Relaxed structures from a DFT study of these cases:
- the reaction Hf(NMe2)4 → Hf(NMe2)3* + NMe2* (Hf(NMe2)4 = tetrakis(dimethylamido)hafnium) at a full inhibitor layer of butanal (bound by butanal → C4H7O* + ½ H2; 4.0 per nm²), less one molecule per cell, on bare W(110)
- tetrakis(dimethylamido)hafnium adsorbed on a full inhibitor layer of butanal (bound by butanal → C4H7O* + ½ H2; 4.0 per nm²), less one molecule per cell, on bare W(110)
- the reaction [C4H7O]* + Hf(NMe2)4 → NMe2* + [C4H7O]Hf(NMe2)3* (Hf(NMe2)4 = tetrakis(dimethylamido)hafnium) at a full inhibitor layer of butanal (bound by butanal → C4H7O* + ½ H2; 4.0 per nm²), less one molecule per cell, on bare W(110)
- the reaction Hf(NMe2)4 → C8H23HfN4* + H* (by C-H scission; Hf(NMe2)4 = tetrakis(dimethylamido)hafnium) at a full inhibitor layer of butanal (bound by butanal → C4H7O* + ½ H2; 4.0 per nm²), less one molecule per cell, on bare W(110)
- the reaction [C4H7O]* + Hf(NMe2)4 → NMe2* + [C4H7O]Hf(NMe2)3* (Hf(NMe2)4 = tetrakis(dimethylamido)hafnium) at a full inhibitor layer of butanal (bound by butanal → C4H7O* + ½ H2; 4.0 per nm²) on bare W(110)
- the reaction Hf(NMe2)4 → C8H23HfN4* + H* (by C-H scission; Hf(NMe2)4 = tetrakis(dimethylamido)hafnium) at a full inhibitor layer of butanal (bound by butanal → C4H7O* + ½ H2; 4.0 per nm²) on bare W(110)
- tetrakis(dimethylamido)hafnium adsorbed on a full inhibitor layer of butanal (bound by butanal → C4H7O* + ½ H2; 4.0 per nm²) on bare W(110)
- the reaction Hf(NMe2)4 → Hf(NMe2)3* + NMe2* (Hf(NMe2)4 = tetrakis(dimethylamido)hafnium) at a full inhibitor layer of butanal (bound by butanal → C4H7O* + ½ H2; 4.0 per nm²) on bare W(110)

They can include metastable forms and reference structures, such as a clean host or a free molecule. Learned potentials proposed many of the starting structures, and made any amorphous part.

A slab (C32H66HfN4O6W84), relaxed in r2SCAN+rVV10 with the first 42 atoms held:
193
Lattice="12.9382 0 0 -5.9863 11.47 0 0 0 30" pbc="T T F"
W 3.862 0.273 6
W 11.586 0.819 6
W 6.373 1.365 6
W 1.159 1.912 6
W 8.883 2.458 6
W 3.669 3.004 6
W -1.545 3.55 6
W 6.179 4.096 6
W 0.965 4.643 6
W 8.69 5.189 6
W 3.476 5.735 6
W -1.738 6.281 6
W 5.986 6.827 6
W 0.772 7.374 6
W 8.497 7.92 6
W 3.283 8.466 6
W -1.931 9.012 6
W 5.793 9.558 6
W 0.579 10.104 6
W -4.635 10.651 6
W 3.09 11.197 6
W 0 0 8.235
W 7.724 0.546 8.235
W 2.51 1.092 8.235
W 10.235 1.639 8.235
W 5.021 2.185 8.235
W -0.193 2.731 8.235
W 7.531 3.277 8.235
W 2.317 3.823 8.235
W 10.042 4.37 8.235
W 4.828 4.916 8.235
W -0.386 5.462 8.235
W 7.338 6.008 8.235
W 2.124 6.554 8.235
W -3.09 7.101 8.235
W 4.635 7.647 8.235
W -0.579 8.193 8.235
W 7.145 8.739 8.235
W 1.931 9.285 8.235
W -3.283 9.832 8.235
W 4.441 10.378 8.235
W -0.772 10.924 8.235
W 6.372 1.359 10.409
W 8.69 5.181 10.409
W 0.769 7.381 10.45
W -1.932 9.005 10.409
W 3.088 11.205 10.45
W 3.862 0.263 10.488
W 11.583 0.827 10.471
W 1.167 1.898 10.488
W 8.876 2.465 10.476
W 3.654 3.001 10.51
W -1.548 3.558 10.451
W 6.18 4.087 10.489
W 0.962 4.648 10.47
W 3.483 5.719 10.486
W -1.745 6.289 10.475
W 5.972 6.823 10.508
W 8.498 7.91 10.488
W 3.28 8.472 10.467
W 5.802 9.545 10.484
W 0.572 10.113 10.474
W -4.649 10.648 10.509
W 10.232 1.63 12.561
W 4.999 2.152 12.636
W 7.535 3.258 12.566
W -0.383 5.455 12.559
W 7.314 5.974 12.636
W -3.086 7.082 12.566
W 4.589 7.643 12.643
W 1.927 9.279 12.552
W -3.306 9.797 12.638
W -0.77 10.905 12.564
W 2.275 3.819 12.654
W 6.907 11.467 12.65
W 7.701 0.54 12.77
W 2.496 1.066 12.834
W -0.204 2.771 12.757
W 10.018 4.361 12.763
W 4.811 4.888 12.837
W 2.114 6.589 12.752
W -0.606 8.186 12.769
W 7.131 8.715 12.831
W 4.432 10.414 12.75
O 1.167 0.418 14.386
O 3.486 4.228 14.392
C 1.147 8.072 14.446
O 5.804 8.069 14.376
C 9.443 0.402 14.466
C -1.161 4.238 14.463
C 4.047 1.854 14.64
C 4.453 3.26 14.632
C 6.334 5.693 14.63
C 6.76 7.092 14.62
C -4.282 9.513 14.634
C -3.859 10.913 14.628
O 8.08 0.547 14.704
H 9.984 1.367 14.7
O 10.415 4.397 14.694
H -0.614 5.205 14.682
O -0.213 8.212 14.701
H 1.681 9.05 14.659
H 5.238 5.703 14.845
H 7.56 9.522 14.842
H 2.954 1.844 14.862
C 1.883 6.894 14.935
C 4.171 10.67 14.935
C -0.449 3.045 14.951
H -1.17 2.31 15.315
H 7.112 3.789 15.345
H 1.177 6.167 15.343
H -3.509 7.605 15.337
H 3.447 9.94 15.302
H -1.154 11.411 15.318
H 5.141 3.557 15.417
H 7.444 7.381 15.411
H -3.173 11.203 15.418
H 5.904 1.289 15.549
H 3.715 7.87 15.523
C 4.851 1 15.621
C 7.117 4.851 15.635
H 8.169 5.145 15.578
C -3.508 8.663 15.641
H -2.455 8.958 15.604
H 11.864 0.264 15.71
H 1.243 4.128 15.728
H 1.388 2.389 15.827
C 3.014 7.131 15.919
H 5.962 9.995 15.895
C 0.682 3.214 15.951
H 3.577 6.198 16.025
C 5.281 10.849 15.954
H -2.27 6.117 16.844
H 9.778 4.003 16.904
H 8.582 2.706 17.004
H -0.515 6.014 17.032
C 4.376 1.146 17.067
C 6.604 5.026 17.063
H 7.84 8.526 17.132
C -4.044 8.814 17.064
H 3.328 0.855 17.182
H 5.55 4.745 17.151
H -1.319 7.566 17.216
H 1.957 8.515 17.225
H 10.292 2.372 17.31
C 2.508 7.572 17.29
H 4.462 2.185 17.397
C 0.208 3.21 17.405
H 6.686 6.072 17.372
C -1.424 6.492 17.43
H -3.975 9.854 17.394
C 4.732 10.938 17.377
H 9.95 0.239 17.454
C 9.495 3.113 17.47
H -0.543 3.978 17.6
H 4.976 0.529 17.739
H -0.24 2.244 17.657
H 1.829 6.825 17.707
H 4.272 9.99 17.669
H 7.182 4.43 17.772
H -3.484 8.198 17.77
H 3.332 7.709 17.996
H 1.046 3.377 18.088
H 5.52 11.167 18.101
N -1.598 6.235 18.843
N 9.302 3.408 18.872
H 7.866 1.895 19.215
H 0.465 6.209 19.338
H -0.294 7.805 19.409
H 9.536 1.411 19.547
C 8.831 2.253 19.608
C -0.465 6.735 19.601
H 7.565 8.309 19.733
Hf 9.843 5.171 19.753
H 6.134 6.253 19.76
H 6.875 4.718 20.234
N 8.216 6.335 20.155
H -3.677 8.156 20.221
C 6.897 5.797 20.41
C 8.257 7.763 20.393
H -0.991 3.556 20.581
H 8.695 2.496 20.665
H -0.629 6.607 20.674
H 6.583 5.977 21.45
H 7.972 8.006 21.429
C -1.294 3.804 21.607
N -2.444 4.688 21.604
H 11.432 2.855 22.121
H -0.423 4.263 22.1
C 10.055 5.034 22.933
H 9.189 5.696 22.882
H 9.771 4.143 23.514
H -2.093 5.548 23.502

A slab (C32H66HfN4O6W84), relaxed in r2SCAN+rVV10 with the first 42 atoms held:
193
Lattice="12.9382 0 0 -5.9863 11.47 0 0 0 30" pbc="T T F"
W 3.862 0.273 6
W 11.586 0.819 6
W 6.373 1.365 6
W 1.159 1.912 6
W 8.883 2.458 6
W 3.669 3.004 6
W -1.545 3.55 6
W 6.179 4.096 6
W 0.965 4.643 6
W 8.69 5.189 6
W 3.476 5.735 6
W -1.738 6.281 6
W 5.986 6.827 6
W 0.772 7.374 6
W 8.497 7.92 6
W 3.283 8.466 6
W -1.931 9.012 6
W 5.793 9.558 6
W 0.579 10.104 6
W -4.635 10.651 6
W 3.09 11.197 6
W 0 0 8.235
W 7.724 0.546 8.235
W 2.51 1.092 8.235
W 10.235 1.639 8.235
W 5.021 2.185 8.235
W -0.193 2.731 8.235
W 7.531 3.277 8.235
W 2.317 3.823 8.235
W 10.042 4.37 8.235
W 4.828 4.916 8.235
W -0.386 5.462 8.235
W 7.338 6.008 8.235
W 2.124 6.554 8.235
W -3.09 7.101 8.235
W 4.635 7.647 8.235
W -0.579 8.193 8.235
W 7.145 8.739 8.235
W 1.931 9.285 8.235
W -3.283 9.832 8.235
W 4.441 10.378 8.235
W -0.772 10.924 8.235
W 6.372 1.357 10.409
W 8.69 5.18 10.41
W -1.932 9.003 10.409
W 3.087 11.205 10.448
W 3.863 0.263 10.487
W 11.584 0.827 10.469
W 1.167 1.899 10.487
W 8.876 2.465 10.475
W 3.654 3.001 10.509
W -1.548 3.558 10.452
W 6.181 4.087 10.489
W 0.962 4.65 10.471
W 3.483 5.72 10.487
W -1.746 6.287 10.476
W 5.971 6.823 10.509
W 0.769 7.38 10.451
W 8.498 7.909 10.489
W 3.28 8.472 10.467
W 5.802 9.544 10.484
W 0.571 10.112 10.472
W -4.649 10.648 10.507
W 12.891 -0.001 12.645
W 10.235 1.63 12.559
W 5.002 2.151 12.633
W 7.537 3.259 12.568
W -0.386 5.454 12.564
W 7.317 5.971 12.638
W -3.085 7.081 12.569
W 4.588 7.642 12.643
W 1.93 9.281 12.552
W -3.308 9.799 12.634
W -0.768 10.906 12.564
W 2.275 3.821 12.654
W 4.429 10.413 12.748
W 7.7 0.539 12.768
W 2.497 1.068 12.829
W -0.204 2.771 12.755
W 10.017 4.359 12.774
W 4.811 4.89 12.837
W 2.111 6.59 12.755
W -0.606 8.185 12.765
W 7.13 8.718 12.826
O 1.168 0.427 14.378
O 3.492 4.226 14.391
C 1.153 8.082 14.445
O 5.806 8.07 14.371
C 9.45 0.413 14.458
C -1.161 4.228 14.473
C 4.05 1.851 14.637
C 4.458 3.256 14.63
C 6.337 5.696 14.635
C 6.762 7.095 14.619
C -4.293 9.521 14.627
C -3.862 10.919 14.621
O 8.088 0.565 14.7
H 9.995 1.378 14.688
O 10.413 4.37 14.707
H -0.624 5.201 14.69
O -0.207 8.233 14.695
H 1.691 9.058 14.654
H 5.238 5.709 14.838
H 7.551 9.533 14.843
H 2.958 1.843 14.859
C 1.88 6.903 14.943
C 4.17 10.68 14.934
C -0.433 3.043 14.953
H -1.137 2.296 15.327
H -3.501 7.612 15.314
H 3.441 9.963 15.319
H -1.153 11.405 15.31
H 5.148 3.553 15.413
H 7.111 3.8 15.392
H 1.17 6.181 15.355
H 7.449 7.388 15.406
H -3.175 11.206 15.411
H 5.905 1.282 15.546
H 3.716 7.877 15.506
H 11.95 0.191 15.617
C 4.852 0.993 15.616
H 8.154 5.167 15.628
C -3.508 8.67 15.622
H -2.459 8.976 15.574
H 1.27 4.14 15.682
C 7.102 4.866 15.666
H 1.422 2.403 15.796
C 0.717 3.228 15.927
C 3.022 7.136 15.913
H 5.893 9.942 15.949
C 5.293 10.857 15.937
H 3.589 6.204 16.007
H -1.91 5.757 16.833
H -1.442 7.461 16.758
C 4.376 1.135 17.062
H 5.483 4.807 17.126
C 6.546 5.06 17.076
H 7.852 8.539 17.122
C -4.026 8.805 17.052
H 3.327 0.847 17.175
H 10.41 2.88 17.223
H -0.26 6.261 17.241
H 1.957 8.495 17.24
H 9.362 4.285 17.315
C -1.322 6.534 17.331
C 2.551 7.578 17.298
C 4.769 11.127 17.344
H 10.138 0.557 17.369
H 4.464 2.172 17.396
C 0.282 3.237 17.392
H 6.646 6.104 17.39
H -3.932 9.837 17.401
H -0.45 4.018 17.604
H 4.973 0.513 17.733
H -0.175 2.279 17.658
H 8.714 2.686 17.711
H -3.473 8.156 17.735
H 4.151 10.295 17.693
C 9.6 3.336 17.809
H 7.073 4.447 17.807
H 1.926 6.81 17.761
H 3.399 7.765 17.962
H 1.141 3.39 18.051
H 5.588 11.258 18.056
N -1.723 6.698 18.713
H -1.324 8.778 18.797
N 9.97 3.548 19.193
H 0.038 7.748 19.263
C -1.057 7.84 19.312
H 11.138 1.798 19.416
H 7.109 7.899 19.538
H 9.438 1.612 19.86
C 10.286 2.315 19.879
Hf 10.073 5.458 19.876
H 6.202 5.603 19.873
H -4.165 8.229 20.042
N 8.204 6.212 20.214
C 7.891 7.623 20.265
H -1.333 7.947 20.366
H 7.286 4.342 20.486
C 7.048 5.407 20.549
H -0.257 4.838 20.702
H 10.536 2.515 20.922
H 7.523 7.919 21.259
H 6.696 5.614 21.572
C -0.611 5.047 21.719
N -2.02 5.395 21.713
H 0.012 5.861 22.121
H -0.414 4.149 22.323
C -2.521 5.694 23.033
H 9.359 5.956 22.984
H -1.981 6.537 23.493
H -2.412 4.835 23.712

A slab (C24H42O6W84), relaxed in r2SCAN+rVV10 with the first 42 atoms held:
156
Lattice="12.9382 0 0 -5.9863 11.47 0 0 0 25" pbc="T T F"
W 3.862 0.273 6
W 11.586 0.819 6
W 6.373 1.365 6
W 1.159 1.912 6
W 8.883 2.458 6
W 3.669 3.004 6
W -1.545 3.55 6
W 6.179 4.096 6
W 0.965 4.643 6
W 8.69 5.189 6
W 3.476 5.735 6
W -1.738 6.281 6
W 5.986 6.827 6
W 0.772 7.374 6
W 8.497 7.92 6
W 3.283 8.466 6
W -1.931 9.012 6
W 5.793 9.558 6
W 0.579 10.104 6
W -4.635 10.651 6
W 3.09 11.197 6
W 0 0 8.235
W 7.724 0.546 8.235
W 2.51 1.092 8.235
W 10.235 1.639 8.235
W 5.021 2.185 8.235
W -0.193 2.731 8.235
W 7.531 3.277 8.235
W 2.317 3.823 8.235
W 10.042 4.37 8.235
W 4.828 4.916 8.235
W -0.386 5.462 8.235
W 7.338 6.008 8.235
W 2.124 6.554 8.235
W -3.09 7.101 8.235
W 4.635 7.647 8.235
W -0.579 8.193 8.235
W 7.145 8.739 8.235
W 1.931 9.285 8.235
W -3.283 9.832 8.235
W 4.441 10.378 8.235
W -0.772 10.924 8.235
W 6.371 1.358 10.41
W -1.547 3.557 10.45
W 8.688 5.181 10.41
W 0.771 7.381 10.45
W -1.933 9.005 10.409
W 3.088 11.204 10.45
W 3.862 0.263 10.488
W 11.585 0.825 10.47
W 1.168 1.897 10.488
W 8.874 2.465 10.473
W 3.654 3.001 10.51
W 6.179 4.087 10.488
W 0.964 4.649 10.47
W 3.485 5.721 10.488
W -1.746 6.289 10.473
W 5.972 6.824 10.51
W 8.497 7.91 10.488
W 3.281 8.472 10.47
W 5.802 9.544 10.488
W 0.571 10.112 10.473
W -4.649 10.648 10.51
W 10.235 1.636 12.554
W 4.997 2.152 12.637
W 7.535 3.26 12.565
W -0.387 5.459 12.554
W 7.314 5.975 12.637
W -3.086 7.083 12.565
W 1.931 9.283 12.554
W -3.307 9.798 12.636
W -0.769 10.907 12.565
W 2.275 3.821 12.652
W 4.592 7.644 12.652
W 6.909 11.468 12.652
W 7.698 0.54 12.764
W 2.496 1.07 12.834
W -0.204 2.767 12.755
W 10.015 4.363 12.764
W 4.814 4.893 12.834
W 2.114 6.59 12.755
W -0.606 8.186 12.764
W 7.131 8.716 12.834
W 4.431 10.414 12.755
O 1.183 0.416 14.389
C 9.444 0.432 14.442
O 3.5 4.24 14.389
C -1.177 4.255 14.442
C 1.14 8.079 14.442
O 5.817 8.064 14.389
C 4.036 1.864 14.646
C 4.459 3.265 14.63
C 6.353 5.687 14.646
C 6.776 7.088 14.63
C -4.268 9.51 14.646
C -3.844 10.911 14.63
O 8.085 0.581 14.696
H 9.985 1.408 14.653
O 10.402 4.404 14.696
H -0.636 5.231 14.653
O -0.219 8.228 14.696
H 1.681 9.054 14.653
H 2.945 1.865 14.877
C -0.449 3.076 14.941
H 5.262 5.689 14.877
C 1.869 6.9 14.941
H 7.58 9.512 14.876
C 4.186 10.723 14.941
H -1.16 2.353 15.348
H 7.152 3.773 15.314
H 1.158 6.176 15.348
H -3.469 7.596 15.314
H 3.475 10 15.348
H -1.151 11.42 15.314
H 5.152 3.559 15.411
H 7.47 7.382 15.411
H -3.151 11.205 15.411
H 12.007 0.22 15.531
H 1.386 4.043 15.531
H 3.704 7.867 15.531
C 4.846 1.008 15.622
H 5.896 1.304 15.551
C 7.163 4.831 15.622
H 8.213 5.127 15.551
C -3.458 8.654 15.622
H -2.407 8.95 15.551
C 0.67 3.323 15.937
C 2.987 7.147 15.937
C 5.305 10.97 15.936
H 1.22 2.387 16.076
H 3.537 6.21 16.076
H 5.855 10.034 16.075
C 4.37 1.144 17.068
C 6.687 4.967 17.068
C -3.934 8.79 17.068
H 3.325 0.841 17.18
H 10.234 0.941 17.174
H 5.642 4.664 17.18
H -0.387 4.765 17.173
H 7.959 8.487 17.18
H 1.93 8.589 17.173
C 0.148 3.818 17.285
C 2.465 7.642 17.285
C 4.783 11.464 17.285
H 4.442 2.182 17.4
H 6.759 6.006 17.4
H -3.862 9.828 17.401
H 4.974 0.532 17.739
H -0.548 3.098 17.723
H 7.292 4.355 17.739
H 1.768 6.922 17.722
H -3.329 8.177 17.739
H 4.087 10.744 17.723
H 11.586 0.151 17.994
H 0.965 3.975 17.994
H 3.281 7.799 17.995

A slab (C24H42O6W84), relaxed in r2SCAN+rVV10 with the first 42 atoms held:
156
Lattice="12.9382 0 0 -5.9863 11.47 0 0 0 25" pbc="T T F"
W 3.862 0.273 6
W 11.586 0.819 6
W 6.373 1.365 6
W 1.159 1.912 6
W 8.883 2.458 6
W 3.669 3.004 6
W -1.545 3.55 6
W 6.179 4.096 6
W 0.965 4.643 6
W 8.69 5.189 6
W 3.476 5.735 6
W -1.738 6.281 6
W 5.986 6.827 6
W 0.772 7.374 6
W 8.497 7.92 6
W 3.283 8.466 6
W -1.931 9.012 6
W 5.793 9.558 6
W 0.579 10.104 6
W -4.635 10.651 6
W 3.09 11.197 6
W 0 0 8.235
W 7.724 0.546 8.235
W 2.51 1.092 8.235
W 10.235 1.639 8.235
W 5.021 2.185 8.235
W -0.193 2.731 8.235
W 7.531 3.277 8.235
W 2.317 3.823 8.235
W 10.042 4.37 8.235
W 4.828 4.916 8.235
W -0.386 5.462 8.235
W 7.338 6.008 8.235
W 2.124 6.554 8.235
W -3.09 7.101 8.235
W 4.635 7.647 8.235
W -0.579 8.193 8.235
W 7.145 8.739 8.235
W 1.931 9.285 8.235
W -3.283 9.832 8.235
W 4.441 10.378 8.235
W -0.772 10.924 8.235
W 6.371 1.358 10.41
W -1.547 3.557 10.448
W 8.689 5.181 10.409
W 0.77 7.38 10.45
W -1.933 9.004 10.409
W 3.863 0.263 10.49
W 11.586 0.825 10.469
W 1.167 1.897 10.487
W 8.875 2.465 10.473
W 3.654 3.002 10.51
W 6.18 4.088 10.489
W 0.963 4.648 10.468
W 3.485 5.721 10.487
W -1.746 6.289 10.473
W 5.972 6.825 10.51
W 8.497 7.909 10.489
W 3.282 8.472 10.47
W 5.802 9.544 10.487
W 0.571 10.112 10.474
W -4.649 10.647 10.511
W 3.088 11.204 10.45
W 10.235 1.634 12.553
W 4.996 2.151 12.636
W 7.535 3.259 12.564
W -0.385 5.458 12.553
W 7.316 5.975 12.637
W -3.086 7.083 12.566
W 1.932 9.28 12.554
W -3.306 9.799 12.637
W -0.767 10.905 12.565
W 2.276 3.821 12.653
W 4.593 7.644 12.652
W 6.91 11.467 12.652
W 7.698 0.54 12.763
W 2.494 1.07 12.834
W -0.203 2.768 12.755
W 10.018 4.363 12.763
W 4.815 4.893 12.834
W 2.114 6.588 12.753
W -0.604 8.187 12.765
W 7.131 8.716 12.834
W 4.432 10.413 12.755
O 1.181 0.416 14.389
C 9.448 0.431 14.442
O 3.498 4.238 14.389
C -1.176 4.251 14.443
C 1.144 8.074 14.441
O 5.817 8.062 14.389
C 4.036 1.863 14.645
C 4.457 3.264 14.631
C 6.353 5.686 14.645
C 6.776 7.086 14.631
C -4.267 9.51 14.645
C -3.845 10.911 14.629
O 8.088 0.581 14.694
H 9.99 1.405 14.655
O 10.403 4.398 14.696
H -0.638 5.228 14.653
O -0.215 8.227 14.696
H 1.687 9.048 14.653
H 2.946 1.861 14.878
C -0.445 3.073 14.941
H 5.262 5.687 14.872
C 1.87 6.892 14.938
H 7.58 9.512 14.876
C 4.185 10.718 14.94
H -1.152 2.343 15.344
H 7.148 3.77 15.311
H 1.157 6.168 15.339
H -3.47 7.595 15.312
H 3.471 9.997 15.345
H -1.138 11.421 15.305
H 5.149 3.557 15.413
H 7.47 7.38 15.412
H -3.153 11.205 15.411
H 12.006 0.211 15.54
H 5.903 1.309 15.541
H 1.368 4.071 15.542
H 8.213 5.122 15.549
H 3.695 7.866 15.547
H -2.407 8.949 15.549
C 4.854 1.008 15.615
C 7.161 4.828 15.62
C -3.458 8.653 15.621
C 0.675 3.32 15.934
C 2.983 7.133 15.94
C 5.302 10.959 15.939
H 1.252 2.395 16.044
H 3.541 6.199 16.07
H 5.851 10.022 16.075
C 4.385 1.139 17.065
C 6.686 4.963 17.066
C -3.933 8.789 17.067
H 3.345 0.823 17.184
H 10.228 0.924 17.183
H -0.429 4.682 17.225
H 5.64 4.664 17.178
H 1.892 8.537 17.191
H 7.961 8.484 17.182
C 0.154 3.759 17.302
C 2.452 7.603 17.294
C 4.775 11.445 17.289
H 4.445 2.18 17.396
H 6.762 6.001 17.4
H -3.862 9.828 17.399
H 5.003 0.536 17.733
H -0.499 2.995 17.732
H 7.288 4.348 17.736
H 1.774 6.861 17.725
H -3.326 8.178 17.738
H 4.076 10.722 17.717
H 11.575 0.124 18.004
H 0.975 3.936 18.001
H 3.265 7.773 18.004

A slab (C32H66HfN4O6W84), relaxed in r2SCAN+rVV10 with the first 42 atoms held:
193
Lattice="12.9382 0 0 -5.9863 11.47 0 0 0 30" pbc="T T F"
W 3.862 0.273 6
W 11.586 0.819 6
W 6.373 1.365 6
W 1.159 1.912 6
W 8.883 2.458 6
W 3.669 3.004 6
W -1.545 3.55 6
W 6.179 4.096 6
W 0.965 4.643 6
W 8.69 5.189 6
W 3.476 5.735 6
W -1.738 6.281 6
W 5.986 6.827 6
W 0.772 7.374 6
W 8.497 7.92 6
W 3.283 8.466 6
W -1.931 9.012 6
W 5.793 9.558 6
W 0.579 10.104 6
W -4.635 10.651 6
W 3.09 11.197 6
W 0 0 8.235
W 7.724 0.546 8.235
W 2.51 1.092 8.235
W 10.235 1.639 8.235
W 5.021 2.185 8.235
W -0.193 2.731 8.235
W 7.531 3.277 8.235
W 2.317 3.823 8.235
W 10.042 4.37 8.235
W 4.828 4.916 8.235
W -0.386 5.462 8.235
W 7.338 6.008 8.235
W 2.124 6.554 8.235
W -3.09 7.101 8.235
W 4.635 7.647 8.235
W -0.579 8.193 8.235
W 7.145 8.739 8.235
W 1.931 9.285 8.235
W -3.283 9.832 8.235
W 4.441 10.378 8.235
W -0.772 10.924 8.235
W 6.373 1.36 10.413
W -1.548 3.554 10.449
W 8.688 5.18 10.406
W -1.928 9.003 10.421
W 3.862 0.265 10.489
W 11.583 0.821 10.466
W 1.165 1.896 10.481
W 8.875 2.467 10.475
W 3.655 3.002 10.507
W 6.177 4.086 10.487
W 0.962 4.649 10.465
W 3.485 5.724 10.486
W -1.746 6.282 10.475
W 5.972 6.825 10.509
W 0.767 7.381 10.452
W 8.5 7.915 10.493
W 3.279 8.474 10.472
W 5.801 9.542 10.485
W 0.575 10.119 10.477
W -4.647 10.645 10.505
W 3.087 11.203 10.455
W 10.232 1.626 12.553
W 7.529 3.261 12.558
W 2.27 3.826 12.636
W -0.394 5.444 12.56
W 7.31 5.97 12.639
W -3.092 7.046 12.552
W 1.927 9.276 12.574
W -0.749 10.919 12.566
W 6.909 11.454 12.633
W 4.977 2.151 12.659
W -0.209 2.757 12.741
W 2.108 6.588 12.737
W 4.602 7.647 12.651
W -3.328 9.811 12.683
W 7.689 0.538 12.768
W 2.482 1.086 12.828
W 10.014 4.355 12.774
W 4.816 4.893 12.831
W -0.584 8.151 12.764
W 7.135 8.707 12.832
W 4.423 10.413 12.763
H -1.661 9.665 13.659
O 1.126 0.461 14.387
C -1.178 4.234 14.446
O 3.467 4.305 14.377
O 5.829 8.056 14.399
C 9.473 0.441 14.452
C 1.176 7.997 14.49
C 3.964 1.928 14.648
C 4.422 3.323 14.612
C 6.796 7.083 14.63
C -3.895 10.964 14.618
O 8.11 0.612 14.713
H 10.026 1.402 14.677
O 10.399 4.38 14.711
H -0.631 5.199 14.677
C 6.372 5.681 14.653
O -0.179 8.056 14.738
H 1.692 8.987 14.705
C -4.297 9.552 14.678
H 2.862 1.974 14.821
C -0.467 3.032 14.927
H 5.285 5.682 14.882
H 7.547 9.542 14.88
C 1.942 6.831 14.952
C 4.175 10.705 14.956
H -1.19 2.321 15.331
H 7.136 3.761 15.333
H 5.1 3.605 15.414
H 1.263 6.083 15.37
H 7.49 7.379 15.411
H 3.44 10.007 15.368
H -3.195 11.266 15.389
H 4.661 0.064 15.507
H 1.376 3.969 15.545
H 8.232 5.093 15.539
H -3.506 7.699 15.519
H 3.758 7.861 15.48
H 12.022 0.15 15.55
C 7.177 4.822 15.628
C 4.662 1.134 15.745
H 5.719 1.423 15.746
C -3.519 8.775 15.739
H -2.467 9.078 15.685
H 0.886 10.735 15.751
C 0.651 3.245 15.929
H 3.727 6.16 15.898
C 3.119 7.068 15.875
C 5.316 10.894 15.938
H 1.19 2.3 16.049
H 5.851 9.943 16.027
H -0.041 9.279 16.475
C 0.5 10.212 16.626
H 7.717 0.842 16.967
H 2.98 1.099 17.128
C 4.038 1.381 17.118
C 6.725 4.982 17.08
C -4.062 9.039 17.143
H -0.45 4.635 17.163
H 5.681 4.68 17.215
H 10.33 0.837 17.274
C 0.124 3.712 17.284
C 2.722 7.409 17.311
H 2.138 8.333 17.348
H 7.863 8.642 17.262
H -4.115 10.116 17.334
C 4.842 11.334 17.323
H 4.091 2.44 17.386
H 6.802 6.027 17.395
H -0.546 2.967 17.723
H -1.841 6.911 17.684
H -0.136 7.341 17.715
H 4.129 10.61 17.733
H 7.344 4.382 17.753
H 2.125 6.607 17.757
N 0.669 10.695 17.821
C 7.357 0.508 17.943
H 4.541 0.807 17.899
H 3.608 7.559 17.938
H -3.424 8.594 17.908
H 0.935 3.905 17.993
H 5.679 11.421 18.024
H 6.679 1.254 18.365
C -0.981 7.055 18.352
H 8.21 0.403 18.615
H -0.738 6.085 18.804
N -1.247 8.057 19.374
Hf 0.059 9.564 19.594
H -2.4 10.841 19.639
H -3.267 7.504 19.697
H 3.689 9.453 20.117
H 2.917 7.074 20.273
C -2.334 7.67 20.25
H 3.879 0.935 20.407
N 1.702 8.79 20.436
H 1.194 6.76 20.535
H 2.522 10.733 20.469
C -2.05 11.32 20.564
C 2.798 9.7 20.71
H -2.098 6.733 20.774
C 2.019 7.424 20.797
N -0.7 10.888 20.897
H -2.516 8.44 21.002
H -2.764 11.052 21.356
H 3.081 9.683 21.772
H 2.206 7.333 21.876
H 5.79 1.081 22.098
C -0.229 11.453 22.14
H 0.775 11.091 22.367
H -0.885 11.178 22.978
